Relaxed structures: CaNiSi2

In CaNiSi2, one Si atom in 16 (4-fold site) was replaced by As or Pb. All runs used one cell of 32 atoms, in which the atoms and the lattice relaxed.

CaNiSi2 (C2/c), relaxed in r2SCAN:
{"group": "C2/c", "cell": {"a": 4.084, "b": 16.718, "c": 3.907, "beta": 90.01}, "sites": [["Ca", "4e", 0, 0.1076, 0.75], ["Ni", "4e", 0, 0.3221, 0.75], ["Si", "4e", 0, 0.2493, 0.25], ["Si", "4e", 0, 0.4589, 0.75]]}

CaNiSi2 (started in C2/c), relaxed in PBEsol:
{"group": "Cmcm", "cell": {"a": 4.043, "b": 16.656, "c": 3.89}, "sites": [["Ca", "4c", 0, 0.1076, 0.75], ["Ni", "4c", 0, 0.3224, 0.75], ["Si", "4c", 0, 0.2491, 0.25], ["Si", "4c", 0, 0.4587, 0.75]]}

CaNiSi2 (C2/c), relaxed in HSE06:
{"group": "C2/c", "cell": {"a": 4.077, "b": 16.75, "c": 3.899, "beta": 90.01}, "sites": [["Ca", "4e", 0, 0.1079, 0.25], ["Ni", "4e", 0, 0.3218, 0.25], ["Si", "4e", 0, 0.249, 0.75], ["Si", "4e", 0, 0.4591, 0.25]]}

As substituting for Si (4-fold site) in CaNiSi2 (C2/c), 1 in 16, relaxed in r2SCAN:
32
Lattice="-8.2166 0 -0.0063 4.1023 0 -7.8394 2.0572 -8.3471 3.9229" pbc="T T T"
Si -2.081 -0.694 -6.863
Si 2.07 -0.694 -6.862
Ni -0.014 -5.418 -4.911
Si -1.983 -4.179 -4.853
Si 1.963 -4.187 -4.865
Ca -4.11 -1.827 -4.91
Ca -0.008 -1.767 -4.912
Ni 4.105 -5.334 -4.847
Si -0.016 -4.158 -2.989
Ca -2.056 -6.577 -2.943
Ca 2.052 -6.56 -2.939
Si -4.097 -4.158 -2.896
Ni 2.052 -2.971 -2.939
Ni -2.056 -2.929 -2.943
Si -6.165 -0.697 -2.946
Si -2.056 -0.65 -2.943
Si 4.103 -7.685 -0.969
Si 0.007 -7.638 -0.988
Ni -4.099 -5.418 -0.974
Ni -0.001 -5.334 -1.032
Si -2.129 -4.179 -1.032
Si 2.141 -4.187 -1.014
Ca -4.105 -1.767 -0.973
Ca -0.003 -1.827 -0.975
Ca -2.047 -6.532 0.978
Ca 2.048 -6.532 0.983
Si -4.108 -4.186 0.977
As 0.001 -4.156 0.98
Ni -6.111 -2.995 0.979
Ni -2.104 -2.995 0.975
Si -4.101 -7.685 2.93
Si -0.006 -7.638 2.949

As substituting for Si (4-fold site) in CaNiSi2 (C2/c), 1 in 16, relaxed in PBEsol:
32
Lattice="-8.1254 0 -0.0046 4.0583 0 -7.8087 2.0335 -8.318 3.9067" pbc="T T T"
Si -2.051 -0.696 -6.834
Si 2.043 -0.696 -6.836
Ni -0.009 -5.395 -4.886
Ca -4.064 -1.812 -4.889
Ca -0.005 -1.769 -4.89
Ni 4.061 -5.332 -4.834
Si -1.976 -4.167 -4.838
Si 1.964 -4.175 -4.845
Si -0.009 -4.138 -2.963
Ca -2.033 -6.549 -2.93
Ca 2.03 -6.539 -2.928
Si -4.057 -4.138 -2.898
Ni -2.033 -2.919 -2.93
Ni 2.03 -2.948 -2.928
Si -6.096 -0.691 -2.933
Si -2.033 -0.656 -2.93
Si 0.005 -7.613 -0.983
Si 4.058 -7.65 -0.969
Ni -4.057 -5.395 -0.975
Ni -0.001 -5.332 -1.022
Si -2.09 -4.167 -1.022
Si 2.096 -4.175 -1.011
Ca -4.061 -1.769 -0.971
Ca -0.002 -1.812 -0.972
Ca -2.026 -6.512 0.974
Ca 2.027 -6.512 0.978
Si -4.062 -4.171 0.974
As 0.001 -4.142 0.976
Ni -6.05 -2.977 0.975
Ni -2.074 -2.977 0.974
Si -4.057 -7.65 2.922
Si -0.004 -7.613 2.936

As substituting for Si (4-fold site) in CaNiSi2 (C2/c), 1 in 16, relaxed in HSE06:
32
Lattice="-8.198 0 -0.0077 4.0916 0 -7.8293 2.0532 -8.359 3.9185" pbc="T T T"
Si -2.082 -0.69 -6.856
Si 2.069 -0.69 -6.852
Ni -0.019 -5.428 -4.91
Si 1.951 -4.196 -4.866
Ca -4.102 -1.837 -4.907
Ca -0.01 -1.772 -4.909
Ni 4.093 -5.324 -4.838
Si -1.981 -4.187 -4.845
Si -0.026 -4.163 -2.992
Ca -2.052 -6.587 -2.939
Ca 2.047 -6.56 -2.935
Si -4.079 -4.163 -2.886
Ni 2.047 -2.992 -2.935
Ni -2.052 -2.928 -2.939
Si -6.151 -0.703 -2.943
Si -2.052 -0.642 -2.939
Si 4.09 -7.702 -0.965
Si 0.012 -7.649 -0.987
Ni -4.086 -5.428 -0.969
Ni 0 -5.324 -1.033
Si -2.123 -4.187 -1.034
Si 2.142 -4.196 -1.005
Ca -4.095 -1.772 -0.969
Ca -0.003 -1.837 -0.971
Ca -2.039 -6.535 0.975
Ca 2.041 -6.535 0.983
Si -4.098 -4.188 0.975
As 0.001 -4.16 0.979
Ni -6.099 -3.008 0.98
Ni -2.097 -3.008 0.971
Si -4.088 -7.702 2.924
Si -0.01 -7.649 2.946

Pb substituting for Si (4-fold site) in CaNiSi2 (C2/c), 1 in 16, relaxed in r2SCAN:
32
Lattice="-8.3086 0 -0.0105 4.1443 0 -7.8702 2.0821 -8.4197 3.9404" pbc="T T T"
Si -2.116 -0.703 -6.896
Si 2.098 -0.703 -6.886
Ni -0.022 -5.484 -4.942
Si -1.983 -4.215 -4.869
Si 1.941 -4.217 -4.893
Ca -4.156 -1.787 -4.874
Ca -0.012 -1.756 -4.917
Ni 4.151 -5.445 -4.711
Si -0.03 -4.166 -3.051
Ca -2.081 -6.645 -2.956
Ca 2.073 -6.61 -2.951
Ni 2.073 -3.013 -2.951
Ni -2.081 -2.947 -2.956
Si -6.235 -0.716 -2.961
Si -2.081 -0.649 -2.956
Si -4.132 -4.166 -2.861
Ni -0.004 -5.445 -1.19
Si 4.147 -7.759 -0.978
Si 0.01 -7.711 -1.002
Ni -4.14 -5.484 -0.97
Si -2.178 -4.215 -1.043
Si 2.206 -4.217 -1.009
Ca -4.15 -1.756 -0.994
Ca -0.006 -1.787 -1.038
Ca -2.104 -6.647 0.983
Ca 2.106 -6.647 0.986
Si -4.153 -4.235 0.979
Pb 0.001 -4.201 0.984
Ni -6.058 -2.959 0.987
Ni -2.248 -2.959 0.971
Si -4.145 -7.759 2.947
Si -0.008 -7.711 2.971

Pb substituting for Si (4-fold site) in CaNiSi2 (C2/c), 1 in 16, relaxed in PBEsol:
32
Lattice="-8.2128 0 -0.0057 4.101 0 -7.8407 2.0559 -8.392 3.9232" pbc="T T T"
Si -2.087 -0.704 -6.866
Si 2.078 -0.704 -6.861
Ni -0.013 -5.463 -4.912
Si 1.95 -4.209 -4.864
Ca -4.107 -1.775 -4.855
Ca -0.006 -1.758 -4.897
Si -1.973 -4.207 -4.848
Ni 4.106 -5.438 -4.699
Si -0.017 -4.142 -3.023
Ca -2.055 -6.622 -2.943
Ca 2.051 -6.597 -2.94
Si -4.094 -4.142 -2.862
Ni 2.051 -2.98 -2.94
Ni -2.055 -2.934 -2.943
Si -6.162 -0.705 -2.946
Si -2.055 -0.655 -2.943
Ni -0.003 -5.438 -1.181
Si 0.007 -7.688 -0.995
Si 4.1 -7.725 -0.979
Ni -4.098 -5.463 -0.973
Si -2.138 -4.207 -1.037
Si 2.152 -4.209 -1.016
Ca -4.104 -1.758 -0.988
Ca -0.004 -1.775 -1.031
Ca -2.078 -6.626 0.98
Ca 2.08 -6.626 0.981
Si -4.106 -4.231 0.978
Pb 0.001 -4.184 0.98
Ni -5.988 -2.946 0.984
Ni -2.223 -2.946 0.972
Si -4.099 -7.725 2.94
Si -0.006 -7.688 2.956

Pb substituting for Si (4-fold site) in CaNiSi2 (C2/c), 1 in 16, relaxed in HSE06:
32
Lattice="-8.2865 0 -0.0163 4.1278 0 -7.8555 2.0793 -8.4353 3.9359" pbc="T T T"
Si -2.127 -0.702 -6.885
Si 2.1 -0.702 -6.876
Ni -0.034 -5.505 -4.939
Si -1.984 -4.227 -4.856
Si 1.916 -4.225 -4.898
Ca -4.149 -1.798 -4.866
Ca -0.016 -1.757 -4.91
Ni 4.138 -5.436 -4.695
Si -0.05 -4.17 -3.057
Ca -2.077 -6.662 -2.953
Ni -2.077 -2.937 -2.953
Si -6.221 -0.726 -2.961
Si -2.077 -0.631 -2.953
Ca 2.066 -6.606 -2.945
Ni 2.066 -3.046 -2.945
Si -4.104 -4.17 -2.849
Ni -0.006 -5.436 -1.195
Si -2.171 -4.227 -1.05
Si 4.131 -7.786 -0.976
Si 0.019 -7.72 -0.999
Ni -4.121 -5.505 -0.967
Si 2.216 -4.225 -0.992
Ca -4.138 -1.757 -0.996
Ca -0.006 -1.798 -1.04
Ca -2.102 -6.66 0.981
Ca 2.106 -6.66 0.985
Si -4.141 -4.24 0.975
Pb 0.002 -4.21 0.983
Ni -6.04 -2.966 0.991
Ni -2.243 -2.966 0.959
Si -4.127 -7.786 2.942
Si -0.015 -7.72 2.965
